Relaxed point defects in Ga4As3P (P-43m)

Each is one defect in a periodic cell, named by the atoms that it adds and removes. Nearby atoms may have rearranged, and its site needn't be the most stable one. Unless it was free, the lattice is the bulk crystal's, which may come from another functional.

Co in place of one Ga atom (As18CoGa23P6, atomic moments summing to 1.8 μB), loosely relaxed in r2SCAN:
48
Lattice="-5.6111 -5.6111 5.6111 -5.6111 5.6111 5.6111 -5.6111 0 -11.2221" pbc="T T T"
Ga -6.974 -1.331 -9.853
As -8.422 -0.025 -8.377
Ga -7.007 1.39 -6.968
Ga -9.854 -1.438 -6.947
P -11.181 -5.521 -5.577
P -11.213 -0.022 -5.594
P -5.645 -0.006 -5.597
As -8.434 2.831 -5.61
As -8.429 -2.932 -5.55
Co -9.867 -4.261 -4.259
Ga -12.567 -1.439 -4.225
Ga -7.003 -1.423 -4.224
Ga -9.837 1.378 -4.231
Ga -4.251 1.384 -4.232
As -11.163 -2.923 -2.832
As -14 -0.025 -2.814
As -8.417 -0.016 -2.81
As -2.815 0 -2.812
As -11.218 2.829 -2.824
Ga -9.831 -1.423 -1.395
Ga -4.226 -1.372 -1.371
Ga -12.579 1.379 -1.4
Ga -6.992 1.382 -1.39
Ga -9.871 4.297 -1.409
As -8.406 -2.812 0.015
P -11.198 -0.004 -0.038
P -5.614 0.01 -0.001
As -8.417 2.844 -0.037
Ga -12.613 -1.325 1.349
Ga -6.98 -1.371 1.385
Ga -9.833 1.386 1.352
Ga -4.235 1.368 1.402
Ga -6.986 4.239 1.374
As -14.061 0.127 2.747
As -11.248 -2.776 2.795
As -5.612 -2.824 2.805
As -8.411 0.012 2.804
As -11.197 2.802 2.812
As -5.613 2.818 2.817
Ga -7.001 -4.24 4.229
Ga -9.844 -1.376 4.234
Ga -12.581 1.394 4.246
Ga -6.977 1.374 4.247
As -8.426 -2.818 5.61
P -11.215 0.005 5.611
As -8.397 2.819 5.617
Ga -9.818 1.376 6.992
Ga -9.862 -1.332 9.862

Co in place of one Ga atom (As18CoGa23P6, charge +2), relaxed in r2SCAN:
48
Lattice="-5.6111 -5.6111 5.6111 -5.6111 5.6111 5.6111 -5.6111 0 -11.2221" pbc="T T T"
Ga -6.989 -1.375 -9.813
As -8.417 -0.026 -8.387
Ga -6.977 1.337 -6.986
P -5.618 -0.011 -5.595
As -8.406 2.803 -5.628
P -11.14 -5.524 -5.522
As -8.498 -2.915 -5.509
Co -9.858 -4.272 -4.269
Ga -6.999 -1.397 -4.195
Ga -9.841 1.373 -4.232
Ga -4.247 1.393 -4.213
As -11.115 -2.93 -2.923
As -14.007 -0.024 -2.816
As -8.406 0.006 -2.807
As -2.799 0.007 -2.789
As -11.229 2.81 -2.793
Ga -15.428 -1.362 -1.366
Ga -9.793 -1.395 -1.394
Ga -4.228 -1.362 -1.365
Ga -12.605 1.342 -1.378
Ga -6.973 1.392 -1.363
Ga -9.882 4.252 -1.379
As -8.415 -2.821 0.006
P -11.213 -0.02 -0.029
P -5.607 0.007 0.008
As -8.406 2.841 -0.021
Ga -12.601 -1.368 1.334
Ga -9.835 1.382 1.342
Ga -6.983 -1.364 1.38
Ga -4.236 1.383 1.411
Ga -6.989 4.258 1.38
As -14.126 0.11 2.7
As -11.244 -2.775 2.811
As -5.61 -2.822 2.801
As -8.419 0.01 2.793
As -11.196 2.798 2.802
As -5.623 2.834 2.821
Ga -6.99 -4.208 4.246
Ga -9.842 -1.36 4.228
Ga -12.582 1.409 4.238
Ga -6.999 1.39 4.222
Ga -4.284 -1.401 4.26
As -8.431 -2.811 5.613
P -11.226 0.003 5.602
P -5.616 0.01 5.61
As -8.399 2.822 5.61
Ga -6.963 -1.399 6.946
Ga -9.829 1.381 6.977

Co in place of one Ga atom (As18CoGa23P6, charge -2, atomic moments summing to 1.8 μB), loosely relaxed in r2SCAN:
48
Lattice="-5.6111 -5.6111 5.6111 -5.6111 5.6111 5.6111 -5.6111 0 -11.2221" pbc="T T T"
As -8.409 0.008 -8.403
Ga -6.946 1.453 -7.037
Ga -9.787 -1.407 -6.941
P -11.216 -0.006 -5.606
P -5.624 0.012 -5.629
As -8.412 2.825 -5.611
As -8.521 -2.898 -5.491
Co -9.89 -4.39 -4.29
Ga -7.024 -1.402 -4.294
Ga -4.24 1.379 -4.259
Ga -12.544 -1.411 -4.173
Ga -9.84 1.39 -4.229
As -11.089 -2.898 -2.912
As -5.627 -2.802 -2.806
As -13.998 0.006 -2.788
As -8.414 -0.009 -2.809
As -2.82 -0.001 -2.824
As -11.22 2.829 -2.803
Ga -9.897 -1.396 -1.411
Ga -4.236 -1.388 -1.389
Ga -6.992 1.378 -1.391
Ga -9.807 4.284 -1.41
Ga -12.629 1.451 -1.327
As -8.413 -2.795 -0.014
P -11.229 0.012 0.002
P -5.609 0.002 -0.002
As -8.418 2.805 -0.006
Ga -6.984 -1.387 1.378
Ga -12.634 -1.328 1.418
Ga -1.356 -1.337 1.352
Ga -9.851 1.381 1.38
Ga -4.217 1.376 1.378
Ga -6.987 4.223 1.38
As -11.219 -2.798 2.799
As -5.602 -2.797 2.82
As -8.412 0 2.81
As -14.066 0.1 2.77
As -5.605 2.799 2.808
Ga -6.982 -4.259 4.23
Ga -9.837 -1.387 4.249
Ga -12.602 1.341 4.234
Ga -6.981 1.376 4.248
P -5.609 -5.567 5.61
As -8.393 -2.802 5.615
P -11.206 -0.004 5.633
As -8.418 2.806 5.619
Ga -9.829 1.371 7.015
Ga -9.866 -1.34 9.865

Co in place of one Ga atom (As18CoGa23P6, charge -4), relaxed in r2SCAN:
48
Lattice="-5.6111 -5.6111 5.6111 -5.6111 5.6111 5.6111 -5.6111 0 -11.2221" pbc="T T T"
As -8.367 0.012 -8.435
Ga -6.935 1.48 -7.052
Ga -9.742 -1.394 -6.954
P -11.209 -0.009 -5.607
P -5.609 0.024 -5.65
As -8.421 2.834 -5.614
P -11.068 -5.448 -5.471
As -8.563 -2.923 -5.478
Co -9.875 -4.25 -4.257
Ga -7.037 -1.398 -4.344
Ga -4.226 1.36 -4.259
Ga -12.506 4.309 -4.317
Ga -9.843 1.414 -4.23
Ga -12.547 -1.398 -4.143
As -11.081 -2.919 -2.938
As -5.656 -2.803 -2.813
As -14.022 0.015 -2.767
As -8.426 -0.022 -2.815
As -2.791 -0.016 -2.819
As -11.227 2.835 -2.805
As -5.609 2.786 -2.807
Ga -9.954 -1.392 -1.411
Ga -4.224 -1.421 -1.404
Ga -6.99 1.344 -1.387
Ga -9.785 4.298 -1.443
Ga -15.522 -1.298 -1.298
Ga -12.656 1.481 -1.314
As -8.424 -2.793 -0.023
P -11.265 0.023 0.018
P -5.593 -0.026 -0.01
As -8.431 2.772 -0.009
Ga -6.984 -1.401 1.378
Ga -12.675 -1.316 1.449
Ga -9.878 1.373 1.388
Ga -4.199 1.364 1.369
Ga -6.989 4.172 1.378
As -14.167 0.15 2.677
As -5.598 -2.798 2.825
As -8.425 -0.014 2.81
As -5.582 2.783 2.808
Ga -12.661 1.298 4.192
Ga -6.976 1.361 4.24
Ga -6.906 -4.308 4.295
Ga -9.837 -1.416 4.258
As -8.372 -2.812 5.617
P -11.226 -0.031 5.626
As -8.413 2.785 5.623
Ga -9.846 1.353 7.012

Co in place of one Ga atom (As18CoGa23P6, charge -3, atomic moments summing to 1.1 μB), loosely relaxed in r2SCAN:
48
Lattice="-5.6111 -5.6111 5.6111 -5.6111 5.6111 5.6111 -5.6111 0 -11.2221" pbc="T T T"
As -8.381 -0.005 -8.41
Ga -6.95 1.456 -7.022
Ga -9.766 -1.413 -6.944
Ga -9.884 4.274 -6.942
P -11.209 -0.016 -5.602
P -5.608 0.017 -5.633
As -8.413 2.823 -5.602
P -11.115 -5.526 -5.529
As -8.511 -2.914 -5.489
Co -9.953 -4.219 -4.3
Ga -7.019 -1.397 -4.314
Ga -12.537 4.284 -4.291
Ga -12.556 -1.407 -4.159
Ga -9.839 1.398 -4.227
Ga -4.227 1.374 -4.25
As -11.112 -2.883 -2.871
As -5.637 -2.802 -2.809
As -14.013 0.004 -2.777
As -8.417 -0.018 -2.809
As -2.793 -0.006 -2.808
As -11.218 2.825 -2.808
As -5.614 2.805 -2.81
Ga -9.916 -1.381 -1.385
Ga -4.223 -1.412 -1.395
Ga -6.99 1.363 -1.388
Ga -9.799 4.306 -1.446
Ga -12.629 1.461 -1.328
As -8.41 -2.799 -0.016
P -11.245 0.022 0.019
P -5.596 -0.015 -0.009
As -8.429 2.803 -0.019
Ga -6.979 -1.396 1.378
Ga -12.666 -1.308 1.44
Ga -9.862 1.387 1.381
Ga -4.205 1.356 1.378
Ga -6.988 4.194 1.378
As -14.169 0.158 2.666
As -5.597 -2.806 2.823
As -8.416 -0.009 2.806
As -5.59 2.781 2.801
Ga -12.654 1.309 4.182
Ga -6.972 1.36 4.24
Ga -6.927 -4.292 4.28
Ga -9.835 -1.405 4.25
As -8.383 -2.817 5.619
P -11.23 -0.02 5.612
As -8.408 2.786 5.621
Ga -9.84 1.354 7.002

Co in place of one Ga atom (As18CoGa23P6, charge -1, atomic moments summing to 2.6 μB), loosely relaxed in r2SCAN:
48
Lattice="-5.6111 -5.6111 5.6111 -5.6111 5.6111 5.6111 -5.6111 0 -11.2221" pbc="T T T"
As -8.403 -0.004 -8.411
Ga -9.818 -1.39 -6.969
Ga -6.966 1.408 -7.006
Ga -9.86 4.253 -6.964
P -11.175 -5.567 -5.569
As -8.465 -2.85 -5.56
P -11.219 -0.002 -5.61
P -5.612 -0.001 -5.617
As -8.412 2.81 -5.613
Co -9.863 -4.258 -4.258
Ga -7.007 -1.39 -4.261
Ga -12.573 4.253 -4.251
Ga -12.575 -1.388 -4.204
Ga -9.841 1.383 -4.232
Ga -4.234 1.378 -4.24
As -11.165 -2.853 -2.859
As -5.616 -2.804 -2.809
As -14.025 -0.003 -2.799
As -8.415 -0.004 -2.806
As -2.802 0 -2.804
As -11.223 2.81 -2.802
As -5.612 2.806 -2.806
Ga -9.869 -1.388 -1.395
Ga -4.232 -1.383 -1.38
Ga -12.619 1.407 -1.361
Ga -6.99 1.377 -1.38
Ga -9.825 4.255 -1.399
As -8.416 -2.803 -0.007
P -11.23 0 -0.004
P -5.608 0.002 0.001
As -8.417 2.807 -0.003
Ga -12.619 -1.357 1.397
Ga -6.984 -1.384 1.378
Ga -9.851 1.376 1.372
Ga -4.217 1.375 1.383
Ga -6.986 4.23 1.378
As -5.609 -2.806 2.813
As -8.415 0 2.804
As -14.074 0.051 2.757
As -5.604 2.805 2.806
Ga -9.841 -1.383 4.238
Ga -12.617 1.359 4.215
Ga -6.983 1.377 4.236
Ga -6.965 -4.254 4.254
As -8.405 -2.803 5.613
P -11.222 0.001 5.61
As -8.41 2.807 5.612
Ga -9.839 1.378 6.995

Co in place of one Ga atom (As18CoGa23P6, charge +1, atomic moments summing to 1.1 μB), relaxed in r2SCAN:
48
Lattice="-5.6111 -5.6111 5.6111 -5.6111 5.6111 5.6111 -5.6111 0 -11.2221" pbc="T T T"
Ga -7.006 -1.378 -9.816
As -8.434 -0.043 -8.364
Ga -6.993 1.365 -6.993
Ga -9.877 -1.433 -6.924
P -11.221 -0.002 -5.59
P -5.609 0.002 -5.621
As -8.414 2.814 -5.619
P -11.226 -5.529 -5.513
As -8.408 -2.904 -5.509
Co -9.848 -4.269 -4.278
Ga -6.958 -1.387 -4.224
Ga -9.832 1.378 -4.225
Ga -4.235 1.385 -4.228
As -11.173 -2.919 -2.892
As -13.999 -0.019 -2.789
As -8.398 -0.013 -2.817
As -2.801 0.007 -2.797
As -11.217 2.815 -2.801
Ga -9.795 -1.428 -1.415
Ga -4.214 -1.378 -1.368
Ga -12.567 1.359 -1.369
Ga -6.982 1.377 -1.373
Ga -9.854 4.286 -1.42
Ga -15.449 -1.321 -1.325
As -8.394 -2.833 0
P -11.185 -0.034 -0.033
P -5.602 0 0.007
As -8.405 2.844 -0.032
Ga -12.578 -1.37 1.344
Ga -9.818 1.375 1.347
Ga -6.978 -1.375 1.382
Ga -4.234 1.368 1.419
Ga -6.984 4.245 1.387
As -14.038 0.11 2.711
As -11.233 -2.792 2.806
As -5.61 -2.832 2.815
As -8.406 0.004 2.802
As -11.181 2.805 2.797
As -5.606 2.833 2.838
Ga -9.843 -1.374 4.232
Ga -12.554 1.397 4.229
Ga -6.984 1.382 4.241
Ga -7.01 -4.217 4.251
As -8.44 -2.807 5.624
P -11.217 -0.005 5.612
As -8.408 2.801 5.63
Ga -6.977 -1.407 6.977
Ga -9.83 1.366 6.998
